Relaxed surfaces of O2HSc4 (P-42m)

Miller indices refer to the conventional cell with roughly a = 4.8 Å, c = 4.8 Å. A slab's termination, or an adsorbate's site, needn't be the most stable one. Unless it was free, the lattice is the bulk crystal's, which may come from another functional.

A (111) slab (4 H, 8 O and 16 Sc atoms, net moment 2.2 μB), relaxed in r2SCAN+rVV10 with the first 14 atoms held:
28
Lattice="6.7612 0 0 3.3806 5.9412 0 0 0 24.6299" pbc="T T F"
H 3.381 0.085 10.23
O 6.761 0.085 10.23
Sc 1.701 1.082 10.92
Sc 5.06 1.082 10.92
Sc 3.381 4.061 10.939
Sc 6.761 4.074 10.921
O 3.381 2.094 11.62
H 3.381 4.103 13.01
O 6.761 4.103 13.01
Sc 6.761 2.138 13.719
Sc 3.381 2.15 13.701
Sc 5.06 5.1 13.7
Sc 8.462 5.1 13.7
O 6.761 0.17 14.4
H 6.761 1.972 7.209
O 3.381 2.09 7.489
Sc 5.078 3.027 8.117
Sc 8.444 3.027 8.117
Sc 3.381 0.198 8.184
Sc 6.761 0.234 8.312
O 6.761 4.124 8.612
H 6.761 2.23 15.813
Sc 6.761 0.257 16.291
Sc 3.381 0.198 16.74
Sc 5.119 3.152 16.684
Sc 8.404 3.152 16.684
O 3.381 2.222 17.166
O 6.761 4.211 17.334

A (100) slab (6 H, 12 O and 24 Sc atoms, net moment 5.5 μB), relaxed in r2SCAN+rVV10 with the first 14 atoms held:
42
Lattice="4.8856 0 0 0 9.5618 0 0 0 28.0399" pbc="T T F"
Sc 1.23 1.188 12.231
Sc 3.655 3.593 12.231
Sc 1.23 5.969 12.231
Sc 3.655 8.374 12.231
O 0 0 13.419
H 2.443 0 13.419
O 0 4.781 13.419
H 2.443 4.781 13.419
Sc 3.655 1.188 14.606
Sc 1.23 3.593 14.606
Sc 3.655 5.969 14.606
Sc 1.23 8.374 14.606
O 2.443 2.39 15.809
O 2.443 7.171 15.809
Sc 1.177 1.174 7.562
Sc 3.711 3.617 7.565
Sc 1.178 5.954 7.561
Sc 3.71 8.396 7.561
O 4.885 0.005 8.635
O 0.003 4.787 8.639
H 2.443 0.003 8.657
H 2.444 4.786 8.659
Sc 3.623 1.241 9.788
Sc 1.264 3.545 9.788
Sc 3.623 6.024 9.79
Sc 1.262 8.328 9.787
O 2.441 2.392 11.072
O 2.437 7.174 11.067
Sc 3.637 3.492 17.047
Sc 1.215 1.215 17.103
Sc 1.269 6.106 17.105
Sc 3.594 8.344 17.169
H 2.386 4.738 17.975
O 0.003 4.846 18.147
H 2.394 0.074 18.254
O 4.789 9.547 18.448
O 2.553 7.125 18.536
Sc 1.271 3.615 19.233
Sc 3.641 1.475 19.291
Sc 3.585 5.598 19.438
Sc 1.18 8.383 19.351
O 3.317 3.468 19.774

A (211) slab (6 H, 12 O and 24 Sc atoms, net moment 4.3 μB), relaxed in r2SCAN+rVV10 with the first 14 atoms held:
42
Lattice="6.8356 0 0 -0.148 8.3403 0 0 0 25.6735" pbc="T T F"
H 1.746 1.341 11.368
Sc 1.634 7.61 11.367
Sc 5.054 7.591 11.381
Sc 0.049 2.021 12.342
Sc 3.443 2.022 12.341
O 3.418 4.111 12.347
O 3.344 8.281 12.347
Sc 1.71 4.791 13.34
Sc 5.126 4.81 13.326
H 5.09 6.881 13.327
O 0.074 1.311 14.306
O 0 5.481 14.306
Sc -0.049 7.563 14.299
Sc 3.393 7.561 14.3
H 1.562 7.074 7.358
Sc 1.554 5.022 7.617
Sc 5.199 4.967 7.614
O 3.4 5.509 8.076
Sc 3.277 7.603 8.46
O 3.435 1.259 8.584
Sc -0.017 7.419 8.612
Sc 1.743 2.042 9.392
Sc 5.158 2.032 9.351
H 5.035 4.113 9.426
Sc -0.014 4.773 10.324
O 0.012 2.689 10.377
Sc 3.374 4.824 10.38
O -0.084 6.897 10.524
H 1.8 3.999 15.206
Sc 1.736 1.948 15.464
Sc 5.277 1.953 15.47
Sc 0.029 4.731 16.103
Sc 3.43 4.776 16.231
O 3.485 2.752 16.519
O 0.087 2.735 16.594
H 5.205 1.085 17.336
O 3.418 6.274 17.521
Sc 1.695 7.368 17.457
Sc 5.081 7.414 17.451
Sc 3.488 1.747 18.164
Sc 0.145 1.611 18.291
O -0.012 8 18.38

A (101) slab (6 H, 12 O and 24 Sc atoms, net moment 1.3 μB), relaxed in r2SCAN+rVV10:
42
Lattice="6.8356 0 0 0 9.5618 0 0 0 25.1529" pbc="T T F"
H 1.642 9.556 7.258
Sc 3.41 8.502 7.646
Sc 0.165 8.187 7.709
O 0.075 6.296 8.218
O 3.559 0.384 8.93
Sc 1.932 5.897 9.043
O 3.508 4.651 9.132
Sc 5.13 5.901 9.115
Sc 1.661 1.167 9.169
O 0.116 2.487 9.155
Sc 5.38 1.231 9.298
Sc 3.53 8.401 10.746
H 5.293 4.803 10.805
H 5.175 0.055 10.928
Sc 0.134 3.601 10.877
Sc 3.568 3.626 10.937
Sc 0.132 8.524 10.939
O 3.605 7.274 12.449
O 0.178 4.826 12.548
Sc 5.302 6.045 12.485
Sc 1.869 6.051 12.521
O 0.118 0.045 12.604
Sc 5.263 1.27 12.632
Sc 1.829 1.264 12.668
O 3.526 2.493 12.704
Sc 0.164 3.743 14.214
H 1.957 4.836 14.225
Sc 3.564 8.407 14.216
H 1.839 0.022 14.348
Sc 0.163 8.381 14.276
Sc 3.602 3.62 14.407
Sc 1.752 6.012 15.855
Sc 2.001 1.12 16.038
Sc 5.47 5.948 15.984
O 0.18 7.268 15.998
O 3.623 9.432 16.021
Sc 5.2 1.116 16.11
O 3.573 5.164 16.223
O 0.222 1.515 16.935
Sc 0.131 3.406 17.444
Sc 3.722 3.721 17.507
H 5.489 4.775 17.895
